Relaxed structures from a DFT study of these cases:
- bis(ethylcyclopentadienyl)ruthenium adsorbed on a full inhibitor layer of butyl(dimethylamino)dimethylsilane (bound by SiMe2(nBu)(NMe2) + H* → SiC6H15* + C2H7N; 2.1 per nm²) on amorphous SiO2 with 4.1 OH per nm²
- the reaction O-H* + Ru(EtCp)2 → O-Ru(EtCp)* + EtCpH (Ru(EtCp)2 = bis(ethylcyclopentadienyl)ruthenium) at a full inhibitor layer of butyl(dimethylamino)dimethylsilane (bound by SiMe2(nBu)(NMe2) + H* → SiC6H15* + C2H7N; 2.1 per nm²) on amorphous SiO2 with 4.1 OH per nm²
- the reaction O-[C6H15Si]* + Ru(EtCp)2 → O-Ru(EtCp)* + [C6H15Si]EtCp (Ru(EtCp)2 = bis(ethylcyclopentadienyl)ruthenium) at a full inhibitor layer of butyl(dimethylamino)dimethylsilane (bound by SiMe2(nBu)(NMe2) + H* → SiC6H15* + C2H7N; 2.1 per nm²) on amorphous SiO2 with 4.1 OH per nm²
- bis(ethylcyclopentadienyl)ruthenium adsorbed on a full inhibitor layer of butyl(dimethylamino)dimethylsilane (bound by SiMe2(nBu)(NMe2) + H* → SiC6H15* + C2H7N; 2.1 per nm²), less one molecule per cell, on amorphous SiO2 with 4.1 OH per nm²
- the reaction O-H* + Ru(EtCp)2 → O-Ru(EtCp)* + EtCpH (Ru(EtCp)2 = bis(ethylcyclopentadienyl)ruthenium) at a full inhibitor layer of butyl(dimethylamino)dimethylsilane (bound by SiMe2(nBu)(NMe2) + H* → SiC6H15* + C2H7N; 2.1 per nm²), less one molecule per cell, on amorphous SiO2 with 4.1 OH per nm²
- the reaction O-[C6H15Si]* + Ru(EtCp)2 → O-Ru(EtCp)* + [C6H15Si]EtCp (Ru(EtCp)2 = bis(ethylcyclopentadienyl)ruthenium) at a full inhibitor layer of butyl(dimethylamino)dimethylsilane (bound by SiMe2(nBu)(NMe2) + H* → SiC6H15* + C2H7N; 2.1 per nm²), less one molecule per cell, on amorphous SiO2 with 4.1 OH per nm²

They can include metastable forms and reference structures, such as a clean host or a free molecule. Learned potentials proposed many of the starting structures, and made any amorphous part.

A slab (C26H58O60RuSi31), relaxed in r2SCAN+rVV10 with the first 34 atoms held:
176
Lattice="12.0481 0 0 -0.1842 12.0409 0 0 0 30" pbc="T T F"
H 6.495 8.504 6
H 1.397 2.37 6.221
H 5.891 4.253 6.189
H 11.44 11.547 6.236
O 0.269 11.591 6.618
O 0.771 2.226 6.933
O 8.161 3.645 7.092
H 10.633 4.226 7.212
Si 6.606 3.958 7.436
Si 6.571 8.685 7.449
Si 0.771 0.764 7.654
O 7.192 10.182 7.744
H 2.94 4.14 7.884
Si 9.444 3.98 8.027
O 5.941 2.668 8.148
O 7.549 7.546 8.092
O 5.076 8.57 8.086
O 2.237 0.405 8.21
O 6.488 5.182 8.481
O 9.145 0.083 8.704
O 11.695 0.874 8.784
O 9.067 5.368 8.81
O 3.884 10.753 8.875
O 9.703 2.679 8.951
Si 7.654 6.183 8.968
Si 7.948 10.878 9.001
Si 3.326 0.06 9.346
Si 10.2 1.178 9.301
Si 4.285 9.267 9.312
O 8.806 9.659 9.647
O 2.968 8.441 9.835
O 6.863 11.426 10.101
O 5.329 9.28 10.562
O 2.308 11.819 10.685
Si 3.004 4.288 9.33
O 2.964 5.879 9.501
O 4.473 1.165 9.663
Si 5.362 2.519 9.662
O 4.378 3.748 9.991
O 1.792 3.543 10.109
O 7.337 6.446 10.532
Si 2.82 7.033 10.59
O 6.565 2.643 10.757
O 10.334 1.069 10.902
Si 9.185 9.499 11.227
O 1.367 6.846 11.298
O 11.737 3.229 11.545
O 10.643 10.074 11.53
Si 1.303 3.299 11.636
O 4.111 7.035 11.591
O 9.018 7.984 11.74
Si 7.082 11.499 11.703
O 9.076 3.153 11.856
Si 4.968 8.394 11.913
O 7.957 0.864 12.017
Si 10.487 2.292 11.954
Si 7.603 2.429 11.983
Si 7.684 7.088 11.97
Si 2.007 0.298 12.135
O 8.129 10.35 12.113
O 1.993 1.934 12.208
O 0.31 11.862 12.354
O 1.698 4.601 12.549
O 6.407 7.954 12.505
Si 1.152 6.125 12.747
O 5.828 11.371 12.715
Si 11.399 10.666 12.835
O 3.997 9.271 12.856
O 8.014 5.993 13.092
O 0.267 9.412 13.313
O 2.741 11.622 13.269
O 10.767 1.802 13.445
O 7.03 2.793 13.447
H 4.017 3.823 13.417
O 11.723 6.069 13.429
H 9.364 3.837 13.657
O 1.926 7.188 13.726
O 10.377 11.279 13.949
Si 3.376 10.287 13.953
Si 1.146 8.506 14.327
H 7.956 10.373 14.325
Si 5.938 11.333 14.368
H 4.346 2.436 14.46
C 4.07 3.492 14.455
O 9.3 4.212 14.545
Si 10.3 0.764 14.627
Si 8.607 5.676 14.566
H 1.966 3.097 14.742
O 8.693 1.068 14.752
Si 7.322 1.931 14.825
O 7.138 10.354 14.836
O 6.182 0.786 14.943
H 4.885 4.04 14.935
H 5.575 7.93 14.865
O 2.298 9.493 14.875
O 4.559 10.726 14.944
Si 11.347 6.488 14.986
O 9.749 6.752 15.01
H 2.435 4.745 15.079
H 4.533 6.52 15.1
C 2.759 3.704 15.192
O 0.065 7.89 15.365
C 5.116 7.285 15.617
O 7.448 5.648 15.681
H 11.819 10.421 15.834
O 11.053 0.981 15.977
H 7.321 3.815 16.018
O 7.113 2.872 16.111
O 11.831 5.397 16.053
H 4.436 7.908 16.203
H 1.791 0.323 16.287
H 2.723 6.458 16.577
H 7.772 8.702 16.575
C 2.847 3.373 16.673
Si 6.481 6.597 16.663
H 3.247 2.357 16.789
C 0.188 10.686 16.791
H 8.029 11.59 16.767
H 9.353 2.174 16.949
H 0.779 2.798 16.907
C 1.152 11.733 17.036
H 3.578 4.035 17.148
C 7.512 7.978 17.349
C 1.491 3.489 17.374
Si 0.736 5.204 17.404
H 10.16 8.989 17.399
C 2.08 6.496 17.456
H 1.68 7.51 17.536
H 5.593 4.515 17.595
H 8.43 7.588 17.791
Ru 11.442 0.213 17.937
H 6.551 1.046 17.888
H 11.531 8.044 17.891
H 5.834 11.406 17.901
C 7.991 11.64 17.856
C 9.368 1.975 18.014
C 5.964 5.446 18.039
C 11.839 10.11 18.018
H 6.961 8.512 18.13
C 10.941 8.925 18.161
H 8.179 10.624 18.216
C 6.776 0.054 18.283
H 2.711 6.318 18.333
C 9.252 0.502 18.356
H 1.584 3.159 18.418
H 7.993 4.799 18.443
C 1.331 11.828 18.428
H 8.567 2.573 18.475
H 11.297 3.113 18.455
C 10.721 2.222 18.618
H 5.121 5.88 18.59
H 10.646 5.303 18.724
H 2.158 0.486 18.941
C 11.709 5.459 18.926
C 7.108 5.124 19.007
C 0.468 10.859 19.044
H 11.829 6.475 19.304
H 6.69 0.09 19.372
C 9.996 0.27 19.539
H 6.514 3.121 19.49
H 7.411 6.035 19.539
C 10.331 8.716 19.539
H 9.823 7.753 19.59
C 10.927 1.346 19.7
H -0.056 4.782 19.736
H 9.594 9.483 19.773
C 6.757 4.046 20.026
H 0.371 10.697 20.108
H 9.724 11.457 20.193
H 11.093 8.721 20.322
H 11.667 1.435 20.484
H 8.801 3.505 20.518
H 5.843 4.34 20.556
C 7.877 3.794 21.026
H 8.091 4.694 21.608
H 7.622 2.997 21.727

A slab (C19H48O60RuSi31), relaxed in r2SCAN+rVV10 with the first 34 atoms held:
159
Lattice="12.0481 0 0 -0.1842 12.0409 0 0 0 30" pbc="T T F"
H 6.495 8.504 6
H 1.397 2.37 6.221
H 5.891 4.253 6.189
H 11.44 11.547 6.235
O 0.269 11.591 6.618
O 0.771 2.226 6.933
O 8.161 3.645 7.092
H 10.633 4.226 7.212
Si 6.606 3.958 7.436
Si 6.571 8.685 7.449
Si 0.771 0.764 7.654
O 7.192 10.182 7.744
H 2.94 4.14 7.884
Si 9.444 3.98 8.027
O 5.941 2.668 8.148
O 7.549 7.546 8.092
O 5.076 8.57 8.086
O 2.237 0.405 8.21
O 6.488 5.182 8.481
O 9.145 0.083 8.704
O 11.695 0.874 8.784
O 9.067 5.368 8.81
O 3.884 10.753 8.875
O 9.703 2.679 8.951
Si 7.654 6.183 8.968
Si 7.948 10.878 9.001
Si 3.326 0.06 9.346
Si 10.2 1.178 9.301
Si 4.285 9.267 9.312
O 8.806 9.659 9.647
O 2.968 8.441 9.835
O 6.863 11.426 10.101
O 5.329 9.28 10.562
O 2.308 11.819 10.685
Si 3.019 4.302 9.332
O 3.015 5.897 9.479
O 4.473 1.163 9.661
Si 5.367 2.514 9.667
O 4.387 3.746 9.991
O 1.806 3.608 10.154
O 7.322 6.454 10.527
Si 2.846 7.028 10.588
O 6.547 2.624 10.794
O 10.336 1.075 10.896
Si 9.193 9.483 11.219
O 1.405 6.803 11.302
O 11.732 3.26 11.527
O 10.666 10.035 11.491
O 4.127 7.042 11.598
Si 1.298 3.321 11.667
O 9.014 7.97 11.738
Si 7.096 11.49 11.707
O 9.061 3.166 11.828
Si 10.479 2.321 11.917
Si 4.968 8.408 11.921
O 7.974 0.853 12.029
Si 7.606 2.417 12.006
Si 7.668 7.091 11.967
Si 2.002 0.3 12.132
O 8.149 10.344 12.108
O 1.974 1.935 12.206
O 0.307 11.851 12.33
O 6.409 7.977 12.512
O 1.674 4.585 12.649
O 5.853 11.354 12.733
Si 1.152 6.132 12.764
Si 11.421 10.631 12.793
O 3.989 9.273 12.868
O 7.965 5.98 13.083
O 0.3 9.389 13.267
O 2.736 11.622 13.262
O 10.751 1.808 13.394
O 11.685 6.158 13.362
O 7.097 2.753 13.503
H 9.362 3.871 13.641
O 1.917 7.184 13.758
O 10.374 11.236 13.883
Si 3.367 10.296 13.962
H 3.573 2.602 14.267
Si 1.14 8.514 14.336
H 7.955 10.309 14.363
Si 5.957 11.309 14.389
Si 10.366 0.717 14.542
O 9.324 4.255 14.526
Si 8.572 5.69 14.556
O 8.786 1.006 14.826
Si 7.415 1.877 14.875
H 4.497 6.208 14.929
Si 11.289 6.543 14.918
H 5.298 7.786 14.873
O 2.28 9.513 14.893
O 7.133 10.305 14.867
O 4.556 10.736 14.947
O 6.252 0.756 14.975
H 1.161 2.526 15.006
O 9.691 6.808 14.966
C 3.307 2.356 15.296
H 3.331 1.268 15.392
O 0.028 7.921 15.364
H 1.937 3.999 15.539
C 4.922 7.008 15.541
C 1.941 2.912 15.67
O 7.425 5.62 15.679
O 11.308 0.935 15.776
H 4.09 2.753 15.947
O 11.775 5.381 15.902
H 7.414 3.764 16.044
H 4.112 7.448 16.129
O 7.274 2.814 16.172
Si 6.299 6.415 16.631
H 7.461 8.582 16.713
H 9.041 10.615 16.873
H 11.436 2.814 17.034
C 1.569 2.573 17.107
H 11.619 9.748 17.068
H 1.616 1.45 17.196
H 2.545 5.537 17.249
H 5.327 4.282 17.317
Si 0.119 5.045 17.471
C 7.163 7.836 17.453
Ru 11.93 0.475 17.619
C 0.251 3.179 17.611
H 8.674 0.936 17.687
H 7.113 11.877 17.696
H 2.379 2.879 17.78
H 1.645 6.96 17.784
C 5.743 5.134 17.869
C 1.732 5.876 17.895
C 11.599 10.465 17.878
C 9.019 10.885 17.933
H 8.056 7.502 17.987
C 8.272 0.03 18.146
H 7.763 4.423 18.186
H 6.503 8.331 18.171
H 9.838 5.2 18.274
H 10.664 6.753 18.431
H 1.721 10.687 18.42
C 10.42 11.114 18.395
H 4.918 5.54 18.467
C 10.785 5.672 18.548
H 8.62 10.005 18.453
C 0.691 10.954 18.61
H 0.084 2.927 18.667
C 6.872 4.647 18.784
H 6.268 2.599 18.883
H 2.019 5.668 18.929
H 8.114 0.229 19.208
C 10.867 11.999 19.449
H 7.165 5.452 19.469
C 6.53 3.398 19.585
H 10.965 5.471 19.606
C 0.235 11.877 19.599
H 8.571 2.74 19.861
H 10.415 0.625 20.013
H 5.64 3.587 20.196
H 1.037 0.379 20.298
C 7.687 2.952 20.469
H 7.445 2.048 21.031
H 7.958 3.73 21.187

A slab (C26H58O60RuSi31), relaxed in r2SCAN+rVV10 with the first 34 atoms held:
176
Lattice="12.0481 0 0 -0.1842 12.0409 0 0 0 30" pbc="T T F"
H 6.495 8.504 6
H 1.397 2.37 6.221
H 5.891 4.253 6.189
H 11.44 11.547 6.236
O 0.269 11.591 6.618
O 0.771 2.226 6.933
O 8.161 3.645 7.092
H 10.633 4.226 7.212
Si 6.606 3.958 7.436
Si 6.571 8.685 7.449
Si 0.771 0.764 7.654
O 7.192 10.182 7.744
H 2.94 4.14 7.884
Si 9.444 3.98 8.027
O 5.941 2.668 8.148
O 7.549 7.546 8.092
O 5.076 8.57 8.086
O 2.237 0.405 8.21
O 6.488 5.182 8.481
O 9.145 0.083 8.704
O 11.695 0.874 8.784
O 9.067 5.368 8.81
O 3.884 10.753 8.875
O 9.703 2.679 8.951
Si 7.654 6.183 8.968
Si 7.948 10.878 9.001
Si 3.326 0.06 9.346
Si 10.2 1.178 9.301
Si 4.285 9.267 9.312
O 8.806 9.659 9.647
O 2.968 8.441 9.835
O 6.863 11.426 10.101
O 5.329 9.28 10.562
O 2.308 11.819 10.685
Si 3.003 4.298 9.337
O 2.962 5.888 9.52
O 4.475 1.165 9.665
Si 5.364 2.52 9.665
O 4.382 3.751 9.989
O 1.794 3.563 10.132
O 7.313 6.462 10.52
Si 2.818 7.039 10.618
O 6.568 2.639 10.771
O 10.364 1.086 10.899
Si 9.203 9.482 11.214
O 1.393 6.827 11.374
O 10.688 10.018 11.462
O 11.773 3.256 11.62
O 4.121 7.054 11.605
Si 1.348 3.318 11.675
O 9.014 7.973 11.731
Si 7.106 11.499 11.703
O 9.1 3.159 11.85
Si 10.515 2.307 11.949
Si 4.967 8.415 11.925
O 7.99 0.865 12.012
Si 7.626 2.431 11.982
Si 7.666 7.097 11.958
Si 2.02 0.3 12.136
O 8.167 10.356 12.106
O 2.019 1.929 12.2
O 0.324 11.844 12.348
O 6.412 7.986 12.512
O 1.806 4.592 12.596
O 5.866 11.379 12.73
Si 1.228 6.106 12.843
Si 11.457 10.591 12.763
O 4.014 9.292 12.885
O 7.954 5.973 13.057
O 0.344 9.364 13.238
O 2.762 11.641 13.266
O 10.761 1.742 13.429
O 7.093 2.785 13.466
H 9.349 3.939 13.583
O 11.844 5.98 13.59
H 5.223 5.263 13.848
O 2.007 7.203 13.782
O 10.366 11.172 13.839
Si 3.386 10.317 13.974
H 7.89 10.236 14.25
Si 1.18 8.511 14.342
Si 5.961 11.361 14.387
Si 10.275 0.614 14.486
O 9.325 4.282 14.487
Si 8.618 5.752 14.525
H 2.218 3.092 14.701
H 0.466 3.35 14.681
O 8.744 1.026 14.793
Si 7.387 1.924 14.841
O 9.743 6.874 14.831
C 4.873 5.018 14.856
H 3.82 5.292 14.911
O 2.297 9.542 14.897
O 7.18 10.421 14.874
O 6.212 0.825 14.952
H 4.953 3.937 14.978
H 5.853 8.15 14.965
O 4.57 10.78 14.953
Si 11.327 6.504 15.099
H 1.134 1.776 15.15
C 1.281 2.855 15.21
O 0.082 7.938 15.366
O 7.492 5.721 15.675
O 11.131 0.579 15.856
C 5.497 7.78 15.928
H 7.586 3.79 16.019
H 4.415 7.935 15.962
O 7.302 2.871 16.138
Si 5.883 5.974 16.093
H 2.09 5.676 16.166
H 3.676 1.305 16.262
O 11.574 5.539 16.314
H 10.112 3.262 16.404
H 10.99 1.285 16.492
H 5.946 8.413 16.696
H 4.349 2.818 16.819
H 10.42 8.396 16.763
Si 1.409 3.428 16.975
C 2.181 5.129 17.104
C 3.872 1.894 17.166
C 10.423 3.429 17.427
H 3.236 5.053 17.36
H 5.811 1.032 17.496
H 8.104 7.359 17.51
H 3.936 11.193 17.643
C 10.222 7.935 17.716
H 1.024 7.976 17.789
C 2.553 2.214 17.875
C 5.822 5.389 17.892
H 1.678 5.727 17.863
C 4.874 1.145 18.045
C 11.825 3.226 17.954
H 5.08 4.597 18.028
H 6.787 4.891 18.039
H 2.001 1.283 18.055
C 8.995 7.397 18.114
H 0.08 10.277 18.062
Ru 10.579 5.737 18.246
H 3.88 7.406 18.202
H 11.885 2.16 18.271
H 8.47 3.713 18.402
C 9.548 3.731 18.459
C 4.202 11.816 18.501
C 0.558 8.268 18.734
H 6.338 7.292 18.811
C 11.204 7.756 18.758
H 1.659 10.133 18.835
H 5.103 1.763 18.922
H 2.781 2.619 18.871
C 0.624 9.791 18.875
C 5.654 6.455 18.988
H 4.976 11.293 19.066
H 3.323 11.894 19.146
C 11.717 4.095 19.198
C 4.25 7.022 19.158
H 3.565 6.217 19.443
C 9.172 6.852 19.426
H 1.128 7.783 19.532
C 10.341 4.133 19.588
H 1.709 4.478 19.729
C 10.521 7.122 19.844
H 0.187 10.122 19.82
H 4.884 8.948 19.922
H 5.959 6.026 19.952
H 8.406 6.375 20.019
C 0.763 4.231 20.216
C 4.218 8.129 20.204
H 3.217 8.547 20.325
H 1.158 2.1 20.428
H 9.961 4.348 20.577
H 10.955 6.888 20.806
H 0.533 5.072 20.878
C 0.931 2.961 21.057
H 4.545 7.757 21.178
H 0.016 2.739 21.609
H 1.745 3.072 21.777

A slab (C13H34O60RuSi30), relaxed in r2SCAN+rVV10 with the first 34 atoms held:
138
Lattice="12.0481 0 0 -0.1842 12.0409 0 0 0 30" pbc="T T F"
H 6.495 8.504 6
H 1.397 2.37 6.221
H 5.891 4.253 6.189
H 11.44 11.547 6.235
O 0.269 11.591 6.618
O 0.771 2.226 6.933
O 8.161 3.645 7.092
H 10.633 4.226 7.212
Si 6.606 3.958 7.436
Si 6.571 8.685 7.449
Si 0.771 0.764 7.654
O 7.192 10.182 7.744
H 2.94 4.14 7.884
Si 9.444 3.98 8.027
O 5.941 2.668 8.148
O 7.549 7.546 8.092
O 5.076 8.57 8.086
O 2.237 0.405 8.21
O 6.488 5.182 8.481
O 9.145 0.083 8.704
O 11.695 0.874 8.784
O 9.067 5.368 8.81
O 3.884 10.753 8.875
O 9.703 2.679 8.951
Si 7.654 6.183 8.968
Si 7.948 10.878 9.001
Si 3.326 0.06 9.346
Si 10.2 1.178 9.301
Si 4.285 9.267 9.312
O 8.806 9.659 9.647
O 2.968 8.441 9.835
O 6.863 11.426 10.101
O 5.329 9.28 10.562
O 2.308 11.819 10.685
Si 3.018 4.306 9.328
O 3.036 5.901 9.458
O 4.471 1.163 9.657
Si 5.359 2.515 9.662
O 4.381 3.745 9.989
O 1.802 3.621 10.151
O 7.323 6.441 10.527
Si 2.85 7.023 10.574
O 6.533 2.624 10.787
O 10.335 1.091 10.903
Si 9.175 9.48 11.225
O 1.401 6.792 11.259
O 11.726 3.277 11.523
O 10.646 10.039 11.503
O 4.126 7.038 11.591
Si 1.296 3.335 11.666
O 8.996 7.968 11.749
Si 7.086 11.507 11.705
O 9.038 3.2 11.755
Si 10.447 2.373 11.886
Si 4.968 8.402 11.922
O 7.957 0.875 12.049
Si 7.602 2.449 11.99
Si 7.669 7.06 11.973
Si 1.99 0.306 12.127
O 8.136 10.355 12.111
O 1.961 1.942 12.203
O 0.287 11.868 12.324
O 6.402 7.938 12.52
O 1.656 4.597 12.644
Si 1.133 6.149 12.731
O 5.827 11.363 12.704
Si 11.405 10.647 12.793
O 3.998 9.271 12.873
O 7.983 5.915 13.066
O 11.657 6.209 13.284
O 0.248 9.416 13.325
O 2.708 11.613 13.254
O 10.67 1.914 13.411
O 7.11 2.821 13.485
H 4.93 5.326 13.739
O 1.908 7.207 13.709
O 10.342 11.299 13.857
Si 3.348 10.292 13.959
H 9.776 3.969 14.162
Si 1.117 8.5 14.349
H 7.899 10.31 14.318
Si 5.913 11.352 14.362
Si 10.271 0.751 14.479
Si 8.486 5.8 14.605
O 8.729 1.068 14.842
Si 7.339 1.921 14.847
H 4.895 3.942 14.84
C 4.705 5.014 14.762
O 6.162 0.827 14.888
O 9.199 4.3 14.864
H 3.635 5.18 14.921
Si 11.263 6.514 14.878
O 9.665 6.88 14.869
H 5.503 8.157 14.9
O 2.269 9.5 14.883
O 7.121 10.414 14.874
O 4.526 10.775 14.933
O 0.043 7.85 15.368
O 7.317 5.881 15.67
O 11.228 0.867 15.774
O 11.614 5.25 15.763
C 5.256 7.789 15.896
Si 5.677 5.991 16.009
H 4.193 7.969 16.07
H 11.186 1.73 16.218
O 7.156 2.804 16.177
H 7.869 3.429 16.368
H 5.825 8.402 16.596
Ru 10.375 4.141 16.854
H 5.721 4.238 17.666
C 5.467 5.3 17.731
H 9.358 1.576 17.841
H 4.403 5.329 17.998
H 11.991 2.173 18.134
C 9.766 2.525 18.155
C 11.161 2.846 18.307
H 1.306 4.528 18.396
H 7.251 6.348 18.406
C 9.024 3.692 18.471
H 7.95 3.786 18.454
C 11.292 4.211 18.731
H 5.261 7.893 18.701
C 9.952 4.732 18.81
H 0.404 5.984 18.755
C 6.294 6.003 18.821
C 0.513 4.932 19.031
H 9.69 5.751 19.056
C 5.582 7.184 19.47
H 6.555 5.292 19.615
H 4.663 6.819 19.943
H 7.346 8.312 20.032
C 0.897 4.806 20.506
C 6.45 7.894 20.498
H 1.841 5.315 20.708
H 1.007 3.758 20.791
H 5.917 8.712 20.985
H 0.132 5.248 21.148
H 6.777 7.201 21.277

A molecule (C13H24Si), relaxed in r2SCAN+rVV10:
38
C13H24Si
Si -0.02 0.455 -1.351
C -0.48 -0.372 -2.967
H -1.087 0.29 -3.587
H 0.417 -0.634 -3.533
H -1.048 -1.292 -2.807
C 0.595 2.189 -1.657
H 1.324 2.201 -2.471
H 1.074 2.61 -0.771
H -0.232 2.847 -1.932
C 2.343 -2.565 1.718
C 2.108 -2.897 0.25
C 0.997 -2.07 -0.399
C 1.313 -0.576 -0.515
H 1.432 -2.718 2.302
H 2.653 -1.527 1.855
H 3.122 -3.197 2.147
H 1.857 -3.959 0.159
H 3.035 -2.75 -0.315
H 0.073 -2.214 0.176
H 0.795 -2.473 -1.396
H 1.533 -0.154 0.471
H 2.234 -0.447 -1.101
C -1.579 0.525 -0.225
C -1.374 1.537 0.849
C -0.405 1.415 1.979
C -0.516 0.098 2.746
C -2.183 2.598 0.584
C -2.978 2.327 -0.589
C -2.67 1.091 -1.055
H -1.733 -0.506 0.113
H 0.624 1.519 1.608
H -0.561 2.256 2.66
H -1.519 -0.027 3.157
H 0.2 0.061 3.569
H -0.313 -0.755 2.095
H -2.22 3.512 1.163
H -3.703 3.005 -1.018
H -3.105 0.594 -1.91
